Relaxed crystal structures

MgMn2S4 (I41/amd), relaxed in r2SCAN:
{"group": "I4_1/amd", "origin": 2, "cell": {"a": 6.927, "c": 11.432}, "sites": [["Mg", "4a", 0, 0.75, 0.125], ["Mn", "8d", 0, 0, 0.5], ["S", "16h", 0, 0.0196, 0.2624]]}

Y2MnS4 (Cmc21), relaxed in r2SCAN:
{"group": "Cmc2_1", "cell": {"a": 3.788, "b": 12.413, "c": 12.843}, "sites": [["Y", "4a", 0, 0.1182, 0], ["Y", "4a", 0, 0.3612, 0.2033], ["Mn", "4a", 0, 0.3745, 0.8393], ["S", "4a", 0, 0.0125, 0.7906], ["S", "4a", 0, 0.2599, 0.3901], ["S", "4a", 0, 0.2909, 0.6505], ["S", "4a", 0, 0.462, 0.0171]]}

Y2MnS4 (Cmc21), relaxed in HSE06:
{"group": "Cmc2_1", "cell": {"a": 3.787, "b": 12.452, "c": 12.811}, "sites": [["Y", "4a", 0, 0.1183, 0], ["Y", "4a", 0, 0.3605, 0.204], ["Mn", "4a", 0, 0.3751, 0.8402], ["S", "4a", 0, 0.0149, 0.7921], ["S", "4a", 0, 0.2603, 0.391], ["S", "4a", 0, 0.2908, 0.6509], ["S", "4a", 0, 0.4635, 0.0187]]}

Cd4MnS5 (R3m), relaxed in r2SCAN:
{"group": "R3m", "cell": {"a": 4.113, "c": 50.401}, "sites": [["Cd", "3a", 0, 0, 0], ["Cd", "3a", 0, 0, 0.1973], ["Cd", "3a", 0, 0, 0.4013], ["Cd", "3a", 0, 0, 0.5987], ["Mn", "3a", 0, 0, 0.8002], ["S", "3a", 0, 0, 0.1467], ["S", "3a", 0, 0, 0.3509], ["S", "3a", 0, 0, 0.5483], ["S", "3a", 0, 0, 0.7523], ["S", "3a", 0, 0, 0.9496]]}
